Relaxed point defects in HgGa4As4Se (R3m)

Each is one defect in a periodic cell, named by the atoms that it adds and removes. Nearby atoms may have rearranged, and its site needn't be the most stable one. Unless it was free, the lattice is the bulk crystal's, which may come from another functional.

Hg in place of one As atom (As27Ga28Hg8Se7, charge -2, atomic moments summing to 0.6 μB), relaxed in r2SCAN:
70
Lattice="-8.0882 -7.0046 0 2.022 -10.5069 0 0 -2.3349 16.8491" pbc="T T T"
Hg 0.063 -7.126 0.048
Hg -4.105 -14.296 0.07
Hg -5.954 -10.545 0.088
Hg -4.218 -6.954 0.055
Hg -2.16 -3.654 0.087
Hg -0.142 -0.908 0.179
As -2.124 -10.409 2.542
Hg -6.048 -17.339 2.605
As -4.023 -13.946 2.608
As -6.079 -10.427 2.621
As -3.957 -6.963 2.595
As 0.038 -6.864 2.596
As -2.101 -3.402 2.616
Ga -4.075 -11.615 3.34
Ga -0.083 -11.522 3.279
Ga -1.939 -8.098 3.327
Ga -6.007 -8.046 3.334
Ga -0.047 -4.541 3.332
Ga -4.049 -4.65 3.381
Ga -6.053 -15.026 3.452
As -4.039 -11.626 5.824
As -0.025 -11.636 5.791
As -6.028 -8.142 5.833
As -2.006 -8.124 5.812
As 0 -4.611 5.823
As -6.057 -15.095 5.897
As -4.056 -4.63 5.852
Ga -4.031 -16.331 6.645
Ga -2.01 -12.799 6.636
Ga -4.013 -9.297 6.638
Ga 0.016 -9.324 6.606
Ga -2.007 -5.796 6.62
Ga 0.009 -2.272 6.602
Ga -6.049 -12.776 6.658
As -4.036 -16.322 9.11
As -6.068 -12.798 9.114
As -2.038 -12.824 9.097
As -4.022 -9.316 9.102
As -0.003 -9.35 9.063
As -2.016 -5.817 9.085
As -0.007 -2.303 9.077
Ga -6.054 -17.494 9.908
Ga -4.04 -13.994 9.918
Ga -6.053 -10.466 9.901
Ga -2.006 -10.502 9.918
Ga -4.022 -6.989 9.92
Ga 0.014 -7.03 9.852
Ga -2.02 -3.482 9.892
As -0.011 -13.968 12.349
As -6.057 -10.461 12.346
As 0.01 -7.008 12.284
As -6.065 -17.499 12.361
As -4.042 -13.999 12.374
As -2.033 -10.483 12.37
As -4.02 -6.977 12.383
Ga 0.011 -4.661 13.033
Ga -6.06 -15.172 13.162
Ga -1.997 -15.165 13.19
Ga -4.049 -11.67 13.157
Ga -0.006 -11.643 13.184
Ga -1.99 -8.155 13.173
Ga -6.034 -8.14 13.196
Se -0.026 -5.244 15.313
Se -6.003 -15.228 15.567
Se -2.099 -15.233 15.594
Se 0.195 -11.781 15.556
Se -4.01 -11.672 15.555
Se -6.316 -8.391 15.559
Se -2.057 -8.32 15.577
Hg -1.892 -12.798 16.835

Hg in place of one Ga atom (As28Ga27Hg8Se7, charge -1), relaxed in r2SCAN:
70
Lattice="-8.0882 -7.0046 0 2.022 -10.5069 0 0 -2.3349 16.8491" pbc="T T T"
Hg -6.066 -17.507 0.025
Hg -4.05 -14.014 0.021
Hg -6.064 -10.467 0.041
Hg -2.056 -10.546 0.043
Hg -4.008 -7.025 0.026
Hg 0.012 -7.026 0.004
Hg -2.011 -3.499 -0.001
As -0.011 -7.011 2.55
As -2.02 -3.489 2.545
As -6.075 -17.506 2.57
As -4.055 -14.001 2.567
As -6.076 -10.494 2.58
As -2.041 -10.507 2.58
As -4.057 -6.993 2.564
Ga -2.03 -8.17 3.341
Ga -4.027 -4.658 3.332
Ga 0.002 -4.687 3.334
Ga -6.063 -15.18 3.358
Ga -4.049 -11.68 3.368
Ga 0.003 -11.673 3.36
Ga -6.065 -8.169 3.372
As -6.069 -15.179 5.813
As -4.054 -11.674 5.823
As 0.001 -11.66 5.816
As -6.084 -8.161 5.824
As -2.047 -8.164 5.788
As -0.005 -4.687 5.786
As -4.033 -4.65 5.782
Ga -4.008 -16.326 6.612
Ga -6.063 -12.855 6.619
Ga -2.007 -12.837 6.613
Ga -4.051 -9.338 6.614
Ga -0.02 -9.32 6.61
Ga -2.02 -5.841 6.609
Ga 0 -2.371 6.611
As -3.933 -16.272 9.031
As -0.106 -9.264 9.03
As -0.016 -2.457 9.032
As -6.046 -12.874 9.075
As -2.001 -12.798 9.068
As -4.094 -9.347 9.067
As -2.031 -5.841 9.066
Hg -6.058 -17.513 9.88
Ga -3.982 -14.004 9.855
Ga -6.086 -10.551 9.852
Ga -2.038 -10.468 9.852
Ga -4.028 -7.014 9.852
Ga -0.001 -6.994 9.853
Ga -2.026 -3.526 9.85
As -4.044 -14.011 12.327
As -6.073 -10.5 12.326
As -2.018 -10.506 12.325
As -4.054 -7.012 12.325
As 0.008 -7.012 12.326
As -2.023 -3.496 12.323
As -6.069 -17.512 12.486
Ga -2.009 -15.185 13.102
Ga -4.034 -11.678 13.099
Ga -2.014 -8.177 13.104
Ga 0.008 -4.681 13.103
Ga -6.05 -15.186 13.158
Ga 0.011 -11.681 13.156
Ga -6.063 -8.177 13.16
Se -2.029 -15.19 15.523
Se -4.041 -11.676 15.522
Se -2.01 -8.168 15.525
Se 0.002 -4.654 15.523
Se -6.065 -15.13 15.579
Se -0.043 -11.708 15.576
Se -6.037 -8.19 15.579

Ga in place of one Se atom (As28Ga29Hg7Se6, charge +1), relaxed in r2SCAN:
70
Lattice="-8.0882 -7.0046 0 2.022 -10.5069 0 0 -2.3349 16.8491" pbc="T T T"
Hg -0.005 -0.13 0.011
Hg -3.851 -13.997 0.119
Hg -6.211 -10.915 0.174
Hg 0.178 -6.726 0.157
As -2.043 -10.473 2.541
As -4.084 -6.989 2.543
As -2.046 -3.489 2.538
As -6.095 -17.491 2.556
As -4.078 -13.976 2.639
As -6.105 -10.484 2.678
As -0.041 -6.981 2.674
Ga -0.016 -11.665 3.324
Ga -4.035 -4.664 3.343
Ga -6.093 -15.177 3.384
Ga -4.046 -11.634 3.387
Ga -2.07 -8.173 3.367
Ga -6.09 -8.131 3.37
Ga -0.033 -4.655 3.426
As -6.074 -15.169 5.836
As -4.04 -11.661 5.839
As -0.01 -11.656 5.783
As -6.082 -8.162 5.824
As -2.049 -8.156 5.826
As -4.057 -4.659 5.807
As -0.035 -4.656 5.857
Ga -4.036 -16.344 6.611
Ga -6.069 -12.83 6.609
Ga -1.997 -12.836 6.597
Ga -4.049 -9.335 6.63
Ga -0.012 -9.337 6.603
Ga -2.039 -5.834 6.628
Ga -0.012 -2.327 6.605
As -1.991 -12.839 9.05
As -4.031 -16.348 9.06
As -6.064 -12.838 9.064
As -4.042 -9.34 9.088
As -0.011 -9.345 9.061
As -2.031 -5.834 9.09
As 0.001 -2.353 9.052
Ga -6.054 -17.539 9.79
Ga -4.006 -14.005 9.795
Ga 0.01 -7.016 9.849
Ga -6.053 -10.515 9.871
Ga -2.012 -10.526 9.88
Ga -4.03 -7.016 9.886
Ga -2 -3.506 9.892
As -6.047 -17.565 12.224
As -3.994 -14.009 12.236
As -6.061 -10.522 12.342
As 0.027 -7.038 12.318
As -2.02 -10.529 12.356
As -4.015 -7.018 12.354
As -1.992 -3.506 12.374
Ga -5.966 -15.247 12.931
Ga -2.001 -15.19 13.093
Ga -4.04 -11.717 13.118
Ga 0.039 -11.663 13.125
Ga -6.044 -8.18 13.085
Ga -1.983 -8.202 13.135
Ga 0.035 -4.716 13.126
Ga -6.017 -15.244 15.314
Se -2.07 -14.999 15.524
Se -6.146 -8.068 15.52
Se -4.242 -11.839 15.554
Se 0.138 -11.464 15.561
Se -2.014 -8.284 15.568
Se 0.029 -4.793 15.556
Hg -1.975 -12.536 16.842
Hg -4.17 -9.448 16.833
Hg -2.133 -5.896 16.82

Ga in place of one Se atom (As28Ga29Hg7Se6, charge +3), relaxed in r2SCAN:
70
Lattice="-8.0882 -7.0046 0 2.022 -10.5069 0 0 -2.3349 16.8491" pbc="T T T"
Hg 0.042 -0.239 0.037
Hg -2.128 -10.285 0.124
Hg -4.063 -7.09 0.09
Hg -2.112 -3.408 0.075
Hg -3.657 -13.743 0.158
Hg -6.065 -10.329 0.176
Hg -0.503 -6.819 0.216
As -6.067 -17.538 2.566
As -4.061 -13.99 2.627
As -2.001 -10.476 2.634
As -4.084 -6.994 2.618
As -2.037 -3.499 2.595
As -6.067 -10.529 2.669
As -0.011 -6.998 2.655
Ga -6.062 -15.223 3.334
Ga -4.01 -11.665 3.409
Ga 0.023 -11.686 3.388
Ga -6.076 -8.182 3.41
Ga -2.049 -8.156 3.418
Ga -4.032 -4.668 3.389
Ga -0.021 -4.666 3.407
As -6.071 -15.174 5.788
As -4.041 -11.67 5.847
As -0.007 -11.667 5.83
As -6.077 -8.17 5.846
As -4.048 -4.663 5.832
As -0.012 -4.666 5.842
As -2.041 -8.155 5.85
Ga -4.039 -16.341 6.594
Ga -6.06 -12.851 6.599
Ga -2.011 -12.848 6.623
Ga -4.045 -9.342 6.623
Ga 0.003 -9.335 6.589
Ga -2.016 -5.836 6.633
Ga -0.002 -2.338 6.613
As -4.025 -16.339 9.043
As -0.008 -9.343 9.044
As -2.021 -12.859 9.077
As -6.069 -12.846 9.061
As -4.037 -9.348 9.073
As -2.017 -5.84 9.092
As 0.002 -2.354 9.059
Ga -6.047 -17.518 9.727
Ga -4.048 -14.026 9.844
Ga -6.049 -10.518 9.84
Ga -2.007 -10.532 9.839
Ga -4.03 -7.022 9.841
Ga 0.027 -7.032 9.849
Ga -2.006 -3.512 9.857
As -6.05 -17.593 12.205
As -4.036 -14.056 12.329
As -2.013 -10.553 12.308
As -6.053 -10.547 12.31
As 0.013 -7.056 12.344
As -4.028 -7.037 12.309
As -1.996 -3.543 12.328
Ga -6.04 -15.257 13.009
Ga -1.991 -15.221 13.045
Ga -4.027 -11.718 13.043
Ga 0.024 -11.718 13.048
Ga -6.032 -8.22 13.045
Ga -2.008 -8.235 13.052
Ga 0.041 -4.718 13.076
Ga -6.03 -16.742 15.136
Se -1.955 -14.916 15.477
Se -4.12 -11.677 15.494
Se 0.197 -11.457 15.5
Se -2.193 -8.085 15.485
Se -6.191 -7.977 15.492
Se 0.022 -4.833 15.51

Ga in place of one Se atom (As28Ga29Hg7Se6, charge -1), loosely relaxed in r2SCAN:
70
Lattice="-8.0882 -7.0046 0 2.022 -10.5069 0 0 -2.3349 16.8491" pbc="T T T"
Hg -4.218 -13.776 0.057
Hg 0.143 -6.374 0.105
Hg -6.509 -10.87 0.153
As -6.042 -17.509 2.52
As -1.996 -10.507 2.517
As -4.03 -7.045 2.534
As -1.985 -3.538 2.533
As -3.978 -14.038 2.605
As 0.004 -7.017 2.616
As -6.055 -10.52 2.654
Ga -6.019 -15.185 3.346
Ga -3.995 -11.709 3.345
Ga 0.038 -11.694 3.285
Ga -3.984 -4.706 3.338
Ga -6.047 -8.176 3.355
Ga -2.003 -8.206 3.362
Ga 0.027 -4.705 3.429
As -6.063 -15.183 5.814
As -4.026 -11.668 5.815
As 0.017 -11.672 5.766
As -6.066 -8.166 5.818
As -2.029 -8.177 5.83
As -4.024 -4.688 5.806
As -0.011 -4.672 5.867
Ga -4.025 -16.346 6.61
Ga -1.985 -12.85 6.577
Ga -6.045 -12.848 6.613
Ga 0.007 -9.355 6.612
Ga -4.036 -9.346 6.63
Ga -2.019 -5.85 6.643
Ga 0.011 -2.337 6.613
As -2.007 -12.837 9.035
As -4.044 -16.342 9.059
As -6.069 -12.845 9.072
As -4.05 -9.337 9.092
As -0.014 -9.348 9.076
As -2.043 -5.825 9.088
As 0.001 -2.341 9.063
Ga -4.011 -14.009 9.833
Ga -6.054 -17.532 9.85
Ga -6.058 -10.52 9.891
Ga -2.024 -10.528 9.899
Ga -4.046 -7.003 9.9
Ga -0.017 -7.005 9.863
Ga -2.013 -3.489 9.896
As -6.058 -17.517 12.285
As -4.033 -14.023 12.264
As -0.04 -7.004 12.305
As -6.08 -10.515 12.352
As -2.053 -10.519 12.369
As -4.059 -6.991 12.353
As -2.023 -3.467 12.358
Ga -6.075 -15.17 13.018
Ga -4.066 -11.733 13.143
Ga -2.042 -8.181 13.145
Ga -0.008 -4.683 13.137
Ga -2.005 -15.164 13.155
Ga 0.025 -11.632 13.152
Ga -6.063 -8.184 13.152
Ga -5.89 -15.229 15.364
Se -2.18 -8.351 15.547
Se -0.082 -4.622 15.544
Se -1.932 -15.036 15.555
Se -4.262 -12.067 15.553
Se 0.138 -11.287 15.567
Se -5.954 -8.107 15.555
Hg -6.021 -19.751 16.787
Hg -1.854 -12.619 16.789
Hg -4.226 -9.717 16.829
Hg -2.141 -5.99 16.806

Ga in place of one Se atom (As28Ga29Hg7Se6, charge -3), loosely relaxed in r2SCAN:
70
Lattice="-8.0882 -7.0046 0 2.022 -10.5069 0 0 -2.3349 16.8491" pbc="T T T"
Hg -4.455 -13.805 0.13
Hg -6.11 -10.942 0.223
Hg 0.342 -6.752 0.184
As -6.07 -17.47 2.489
As -2.047 -10.512 2.496
As -4.05 -7.003 2.504
As -1.997 -3.506 2.507
As -4.02 -14.021 2.677
As -0.045 -7.009 2.723
As -6.069 -10.47 2.753
Ga 0.012 -11.664 3.263
Ga -3.998 -4.68 3.332
Ga -6.06 -15.171 3.398
Ga -4.024 -11.686 3.404
Ga -2.057 -8.207 3.357
Ga -6.071 -8.119 3.356
Ga 0.002 -4.665 3.431
As -6.07 -15.192 5.846
As 0.003 -11.662 5.751
As -2.06 -8.193 5.828
As -6.073 -8.137 5.824
As -4.024 -4.679 5.81
As -4.032 -11.671 5.855
As -0.023 -4.661 5.869
Ga -4.022 -16.336 6.637
Ga -6.06 -12.849 6.612
Ga -1.985 -12.846 6.594
Ga -0.009 -9.351 6.606
Ga -4.059 -9.343 6.646
Ga -2.026 -5.856 6.634
Ga 0 -2.32 6.606
As -2.004 -12.834 9.043
As -4.042 -16.329 9.081
As -6.07 -12.841 9.065
As -4.062 -9.335 9.093
As -0.009 -9.34 9.057
As -2.044 -5.841 9.073
As -0.005 -2.327 9.056
Ga -6.058 -17.519 9.874
Ga -4.012 -13.995 9.87
Ga -6.07 -10.515 9.885
Ga -2.014 -10.507 9.875
Ga -4.048 -7.004 9.911
Ga -0.013 -7.003 9.87
Ga -2.013 -3.506 9.874
As -6.065 -17.515 12.3
As -4.037 -14.006 12.293
As -6.072 -10.531 12.32
As -1.997 -10.499 12.312
As -4.06 -7.008 12.345
As -0.014 -7.008 12.297
As -2.024 -3.51 12.311
Ga -6.057 -15.173 13.108
Ga -2.007 -15.177 13.145
Ga -4.005 -11.669 13.107
Ga 0.02 -11.698 13.122
Ga -6.068 -8.209 13.132
Ga -2.025 -8.175 13.148
Ga -0.006 -4.681 13.133
Ga -6.11 -15.131 15.446
Se -2.051 -15.269 15.53
Se -4.136 -11.79 15.475
Se -0.037 -11.559 15.5
Se -2.001 -8.254 15.53
Se -6 -8.096 15.507
Se 0.091 -4.646 15.511
Hg -6.064 -19.78 16.713
Hg -2 -12.878 16.724
Hg -4.057 -9.469 16.75
Hg -1.966 -5.85 16.742

Ga in place of one Se atom (As28Ga29Hg7Se6, charge +2, atomic moments summing to 0.6 μB), relaxed in r2SCAN:
70
Lattice="-8.0882 -7.0046 0 2.022 -10.5069 0 0 -2.3349 16.8491" pbc="T T T"
Hg -2.024 -10.199 0.049
Hg -7.993 -7.172 -0.001
Hg -4.104 -6.984 0.03
Hg -2.167 -3.417 0.041
Hg -6.062 -10.452 0.135
Hg -4.007 -13.533 0.167
Hg -0.226 -6.721 0.204
As -6.065 -17.518 2.545
As -2.006 -10.466 2.58
As -4.081 -6.983 2.574
As -2.025 -3.492 2.571
As -4.041 -13.972 2.665
As -6.061 -10.535 2.655
As -0.002 -6.993 2.685
Ga -6.04 -15.206 3.364
Ga -4 -11.653 3.423
Ga 0.016 -11.671 3.355
Ga -6.074 -8.174 3.373
Ga -2.056 -8.158 3.385
Ga -4.014 -4.664 3.369
Ga -0.014 -4.663 3.409
As -6.067 -15.191 5.811
As -0.001 -11.674 5.807
As -6.076 -8.178 5.823
As -2.044 -8.16 5.831
As -4.039 -4.67 5.821
As -0.01 -4.676 5.84
As -4.033 -11.668 5.862
Ga -4.025 -16.352 6.598
Ga -6.056 -12.861 6.607
Ga -1.999 -12.856 6.623
Ga -4.045 -9.341 6.63
Ga -0.007 -9.346 6.587
Ga -2.016 -5.846 6.635
Ga 0 -2.353 6.6
As -4.027 -16.367 9.044
As -0.013 -9.37 9.037
As -0.006 -2.385 9.041
As -6.063 -12.866 9.067
As -2.018 -12.88 9.08
As -4.04 -9.362 9.08
As -2.016 -5.873 9.093
Ga -6.053 -17.558 9.724
Ga -6.056 -10.536 9.845
Ga -4.042 -14.051 9.859
Ga -2.011 -10.551 9.852
Ga 0.03 -7.059 9.856
Ga -4.031 -7.04 9.867
Ga -2.009 -3.546 9.868
As -6.058 -17.621 12.155
As -4.068 -14.093 12.34
As -6.064 -10.566 12.311
As -2.024 -10.573 12.319
As -4.033 -7.051 12.335
As 0.029 -7.091 12.341
As -2.001 -3.57 12.343
Ga 0.038 -11.729 13.028
Ga -6.067 -8.232 13.034
Ga -6.053 -15.348 13.07
Ga -2.012 -15.227 13.089
Ga -4.042 -11.749 13.061
Ga -2.002 -8.245 13.071
Ga 0.039 -4.755 13.089
Ga -6.038 -16.499 15.345
Se -2.04 -14.928 15.527
Se -4.134 -11.654 15.509
Se 0.226 -11.446 15.465
Se -2.091 -8.122 15.514
Se -6.204 -7.936 15.453
Se 0.021 -4.82 15.529

Ga in place of one Hg atom (As28Ga29Hg6Se7, charge +1), relaxed in r2SCAN:
70
Lattice="-8.0882 -7.0046 0 2.022 -10.5069 0 0 -2.3349 16.8491" pbc="T T T"
Hg -5.977 -10.508 0.046
Hg -4.096 -13.965 0.056
Hg -2.064 -10.578 0.052
Hg -3.982 -7.019 0.06
Hg -0.004 -6.965 0.052
Hg -2.073 -3.511 0.06
As -6.076 -17.508 2.276
As -4.055 -14.006 2.588
As -6.075 -10.512 2.579
As -2.041 -10.505 2.583
As -4.052 -6.992 2.587
As -0.02 -7.005 2.582
As -2.025 -3.502 2.588
Ga -6.07 -15.217 3.283
Ga 0.028 -11.657 3.282
Ga -6.092 -8.163 3.281
Ga -4.047 -11.681 3.379
Ga -2.028 -8.18 3.37
Ga -4.038 -4.668 3.37
Ga 0.005 -4.68 3.368
As -6.077 -15.198 5.765
As -4.053 -11.674 5.828
As 0.016 -11.651 5.765
As -6.094 -8.156 5.764
As -2.032 -8.168 5.826
As -4.052 -4.664 5.825
As -0.01 -4.666 5.824
Ga -4.047 -16.348 6.602
Ga -6.067 -12.865 6.591
Ga -1.996 -12.832 6.59
Ga -4.057 -9.335 6.598
Ga 0.006 -9.341 6.613
Ga -2.022 -5.841 6.625
Ga 0.004 -2.328 6.601
As -4.052 -16.34 9.067
As -6.074 -12.845 9.06
As -2.015 -12.835 9.059
As -4.05 -9.338 9.07
As 0 -9.327 9.081
As -2.039 -5.839 9.091
As -0.003 -2.329 9.065
Ga -6.06 -17.516 9.87
Ga -4.035 -14.008 9.857
Ga -6.061 -10.514 9.859
Ga -2.004 -10.513 9.872
Ga -4.057 -7.018 9.888
Ga 0.005 -6.995 9.888
Ga -2.011 -3.503 9.871
As -6.069 -17.512 12.345
As -4.043 -14.004 12.326
As -6.066 -10.513 12.338
As -2.024 -3.506 12.348
As -2.003 -10.509 12.354
As -4.067 -7.021 12.368
As -0.003 -6.985 12.365
Ga -6.055 -15.173 13.112
Ga -2.023 -15.188 13.116
Ga -4.023 -11.679 13.11
Ga 0.033 -11.697 13.144
Ga -6.087 -8.2 13.144
Ga -2.013 -8.179 13.121
Ga 0.012 -4.648 13.15
Se -2.052 -15.212 15.533
Se -6.089 -15.148 15.531
Se -4.003 -11.652 15.53
Se -2.019 -8.155 15.54
Se 0.072 -11.731 15.627
Se -6.154 -8.225 15.628
Se 0.003 -4.568 15.633
Ga -0.001 -2.33 16.58

One Se vacancy (As28Ga28Hg7Se6, charge +2), relaxed in r2SCAN+rVV10:
69
Lattice="-8.0518 -6.9731 0 2.013 -10.4597 0 0 -2.3244 16.7884" pbc="T T T"
Hg -1.809 -10.292 0.048
Hg 0.012 -0.28 0.049
Hg -3.815 -14.112 0.119
Hg -0.262 -7.036 0.139
Hg -2.213 -3.438 0.058
Hg -5.975 -10.203 0.151
As -4.043 -6.963 2.539
As -6.051 -17.447 2.569
As -4.049 -13.928 2.612
As -6.048 -10.457 2.638
As -2.005 -10.429 2.568
As -0.007 -6.955 2.625
As -2.047 -3.473 2.579
Ga -6.041 -15.138 3.341
Ga -3.996 -11.605 3.349
Ga -0.007 -11.621 3.371
Ga -6.032 -8.122 3.38
Ga -2.035 -8.126 3.375
Ga -4.032 -4.666 3.368
Ga -0.032 -4.634 3.358
As -6.045 -15.108 5.791
As -4.023 -11.611 5.796
As -0.009 -11.612 5.809
As -6.045 -8.125 5.818
As -2.027 -8.122 5.814
As -4.035 -4.646 5.809
As -0.016 -4.638 5.801
Ga -4.024 -16.272 6.593
Ga -6.035 -12.785 6.559
Ga -2.009 -12.789 6.587
Ga -4.024 -9.299 6.597
Ga -0.002 -9.297 6.583
Ga -2.013 -5.81 6.595
Ga -0.002 -2.326 6.588
As -4.019 -16.265 9.038
As -6.042 -12.773 9.016
As -2.005 -12.781 9.036
As -4.023 -9.299 9.043
As -0.002 -9.295 9.032
As -2.028 -5.799 9.043
As -0.003 -2.334 9.036
Ga -6.027 -17.447 9.782
Ga -4.018 -13.943 9.793
Ga -6.029 -10.465 9.819
Ga -2.003 -10.468 9.823
Ga -4.019 -6.987 9.826
Ga 0.002 -6.973 9.783
Ga -2.005 -3.492 9.844
As -6.04 -17.484 12.262
As -3.98 -13.929 12.272
As -2.026 -10.476 12.281
As -6.042 -10.442 12.278
As -4.001 -6.981 12.286
As -0.032 -6.951 12.266
As -2.007 -3.488 12.309
Ga -6.027 -15.123 12.613
Ga -1.981 -15.149 13.074
Ga -4.048 -11.614 13.057
Ga -0.025 -11.634 13.067
Ga -2.002 -8.184 13.06
Ga -5.993 -8.132 13.061
Ga 0.032 -4.636 13.059
Se -2.133 -14.985 15.48
Se -3.992 -11.689 15.468
Se 0.19 -11.527 15.471
Se -6.139 -8.134 15.47
Se -2.018 -8.103 15.471
Se -0.014 -4.873 15.463
Hg -4.078 -9.321 16.768

One Se vacancy (As28Ga28Hg7Se6, charge -2), relaxed in r2SCAN+rVV10:
69
Lattice="-8.0518 -6.9731 0 2.013 -10.4597 0 0 -2.3244 16.7884" pbc="T T T"
Hg -6.288 -11.104 0.023
Hg -4.174 -7.112 0.032
Hg -7.947 -7.006 0.008
Hg -2.227 -3.554 0.003
As -4.044 -13.924 2.248
As -6.022 -17.394 2.568
As -6.036 -10.448 2.575
As -2.045 -10.443 2.559
As -4.039 -6.952 2.586
As -0.009 -6.988 2.559
As -2.019 -3.49 2.562
Ga -5.955 -15.031 3.299
Ga -4.044 -11.726 3.294
Ga 0.013 -11.609 3.278
Ga -2.001 -8.131 3.348
Ga 0.024 -4.682 3.347
Ga -4.118 -4.58 3.272
Ga -6.035 -8.15 3.351
As -6.007 -15.101 5.789
As -4.006 -11.635 5.785
As 0.028 -11.606 5.762
As -6.028 -8.136 5.819
As -2.014 -8.138 5.822
As -0.005 -4.659 5.81
As -4.019 -4.641 5.77
Ga -3.994 -16.274 6.605
Ga -6.018 -12.792 6.604
Ga -1.969 -12.783 6.57
Ga -4.009 -9.327 6.609
Ga 0.032 -9.294 6.592
Ga -2.007 -5.82 6.614
Ga 0.017 -2.349 6.588
As -1.954 -12.781 9.024
As 0.023 -2.356 9.039
As -3.991 -16.282 9.059
As -6.012 -12.793 9.068
As -4.005 -9.311 9.077
As 0.025 -9.307 9.062
As -1.982 -5.824 9.094
Ga -6.006 -17.48 9.83
Ga -3.954 -13.948 9.818
Ga -6.009 -10.48 9.89
Ga -1.979 -10.485 9.892
Ga -3.989 -6.992 9.904
Ga 0.053 -7.005 9.929
Ga -1.976 -3.501 9.902
As -3.963 -13.94 12.239
As -6.004 -17.475 12.252
As -6.014 -10.474 12.349
As -1.991 -10.474 12.358
As -4 -6.976 12.363
As 0.084 -7.025 12.406
As -1.965 -3.489 12.369
Ga -5.88 -15.191 13.134
Ga -4 -11.668 13.143
Ga -1.975 -15.095 13.158
Ga 0.059 -11.616 13.157
Ga -6.021 -8.164 13.162
Ga -1.976 -8.153 13.169
Ga 0.045 -4.693 13.166
Hg -4.995 -15.67 15.447
Se -4.294 -11.793 15.545
Se -2.212 -15.036 15.554
Se 0.093 -11.427 15.57
Se -2.02 -8.269 15.568
Se -6.049 -7.886 15.556
Se -0.038 -4.721 15.567
Hg 0.413 -8.896 16.749
Hg -1.996 -12.606 16.779

One Se vacancy (As28Ga28Hg7Se6, charge +1, atomic moments summing to 0.5 μB), relaxed in r2SCAN+rVV10:
69
Lattice="-8.0518 -6.9731 0 2.013 -10.4597 0 0 -2.3244 16.7884" pbc="T T T"
Hg -3.941 -14.042 0.029
Hg -1.853 -10.296 0.024
Hg -2.21 -3.452 0.031
Hg 0.03 -0.263 0.033
Hg -5.981 -10.281 0.099
Hg -0.145 -7.019 0.065
As -4.047 -6.963 2.526
As -6.051 -17.439 2.557
As -4.063 -13.915 2.557
As -6.053 -10.458 2.605
As -2.009 -10.431 2.55
As 0.001 -6.946 2.579
As -2.049 -3.471 2.557
Ga -6.041 -15.123 3.33
Ga -4.005 -11.604 3.339
Ga -2.027 -8.122 3.339
Ga -4.045 -4.657 3.329
Ga -0.031 -4.634 3.349
Ga -0.007 -11.621 3.36
Ga -6.038 -8.124 3.365
As -6.046 -15.106 5.781
As -4.026 -11.614 5.787
As -0.011 -11.612 5.802
As -6.042 -8.127 5.808
As -2.021 -8.118 5.788
As -4.042 -4.641 5.783
As -0.017 -4.636 5.794
Ga -4.024 -16.27 6.592
Ga -6.037 -12.786 6.57
Ga -2.012 -12.791 6.594
Ga -4.018 -9.298 6.592
Ga -0.003 -9.297 6.586
Ga -2.018 -5.81 6.594
Ga -0.001 -2.321 6.595
As -4.027 -16.268 9.036
As -6.039 -12.777 9.022
As -2.018 -12.788 9.043
As -4.022 -9.294 9.039
As -0.005 -9.295 9.032
As -2.014 -5.804 9.045
As -0.001 -2.317 9.044
Ga -6.034 -17.427 9.832
Ga -4.032 -13.959 9.836
Ga -6.03 -10.466 9.828
Ga -2.003 -10.472 9.832
Ga -4.019 -6.977 9.835
Ga 0.02 -6.985 9.827
Ga -2.003 -3.491 9.84
As -6.037 -17.415 12.288
As -4.044 -13.971 12.294
As -6.031 -10.466 12.286
As -2.013 -10.471 12.291
As -4.018 -6.98 12.295
As 0.034 -7.003 12.287
As -1.999 -3.495 12.303
Ga -2.007 -15.118 13.043
Ga -4.017 -11.659 13.036
Ga 0.023 -11.63 13.037
Ga -6.038 -8.144 13.034
Ga -1.985 -8.149 13.034
Ga 0.025 -4.689 13.028
Ga -6.02 -15.133 13.252
Se -2.123 -14.993 15.468
Se -4.01 -11.663 15.465
Se 0.173 -11.564 15.464
Se -6.118 -8.135 15.461
Se -1.989 -8.117 15.462
Se -0.014 -4.855 15.455
Hg -4.053 -9.288 16.761

One Se vacancy (As28Ga28Hg7Se6, charge -1, atomic moments summing to 0.6 μB), relaxed in r2SCAN+rVV10:
69
Lattice="-8.0518 -6.9731 0 2.013 -10.4597 0 0 -2.3244 16.7884" pbc="T T T"
Hg -6.25 -11.018 0.009
Hg -4.14 -7.066 0.028
Hg -7.937 -7.033 0.014
Hg -2.252 -3.544 0.009
As -4.049 -13.921 2.217
As -6.032 -17.401 2.566
As -6.045 -10.475 2.57
As -2.043 -10.45 2.551
As 0.008 -6.975 2.556
As -4.043 -6.944 2.575
As -2.03 -3.484 2.561
Ga -5.939 -15.039 3.294
Ga -4.034 -11.734 3.289
Ga 0.005 -11.61 3.301
Ga -6.04 -8.151 3.325
Ga -2.013 -8.136 3.321
Ga -4.123 -4.577 3.268
Ga 0.002 -4.672 3.358
As -6.009 -15.102 5.778
As -4.011 -11.637 5.775
As 0.016 -11.61 5.78
As -6.028 -8.141 5.799
As -2.007 -8.133 5.797
As -0.006 -4.654 5.816
As -4.025 -4.64 5.765
Ga -3.996 -16.278 6.598
Ga -6.018 -12.794 6.6
Ga -1.983 -12.792 6.587
Ga -4.007 -9.325 6.59
Ga 0.03 -9.293 6.587
Ga -2.01 -5.821 6.607
Ga 0.016 -2.337 6.594
As -1.969 -12.789 9.046
As -3.989 -16.285 9.056
As -6.016 -12.786 9.064
As -4.002 -9.312 9.062
As 0.023 -9.309 9.057
As -1.983 -5.822 9.087
As 0.02 -2.339 9.053
Ga -6.003 -17.457 9.845
Ga -3.98 -13.959 9.834
Ga -6.01 -10.472 9.882
Ga -1.981 -10.484 9.885
Ga -3.985 -6.998 9.892
Ga 0.055 -7.007 9.909
Ga -1.976 -3.503 9.896
As -5.999 -17.465 12.291
As -3.958 -13.945 12.277
As -6.01 -10.474 12.342
As -1.982 -10.474 12.351
As -3.991 -6.983 12.354
As 0.082 -7.022 12.394
As -1.959 -3.493 12.366
Ga -1.961 -15.109 13.148
Ga -3.992 -11.654 13.132
Ga -5.898 -15.174 13.173
Ga 0.057 -11.625 13.153
Ga -6.009 -8.168 13.153
Ga -1.968 -8.156 13.154
Ga 0.053 -4.695 13.153
Se -2.232 -15.038 15.539
Se -4.274 -11.739 15.538
Se -6.059 -7.892 15.546
Se 0.093 -11.481 15.567
Se -1.972 -8.25 15.561
Se -0.034 -4.748 15.56
Hg -4.986 -15.686 15.653
Hg -2.012 -12.609 16.781
Hg 0.382 -8.977 16.763
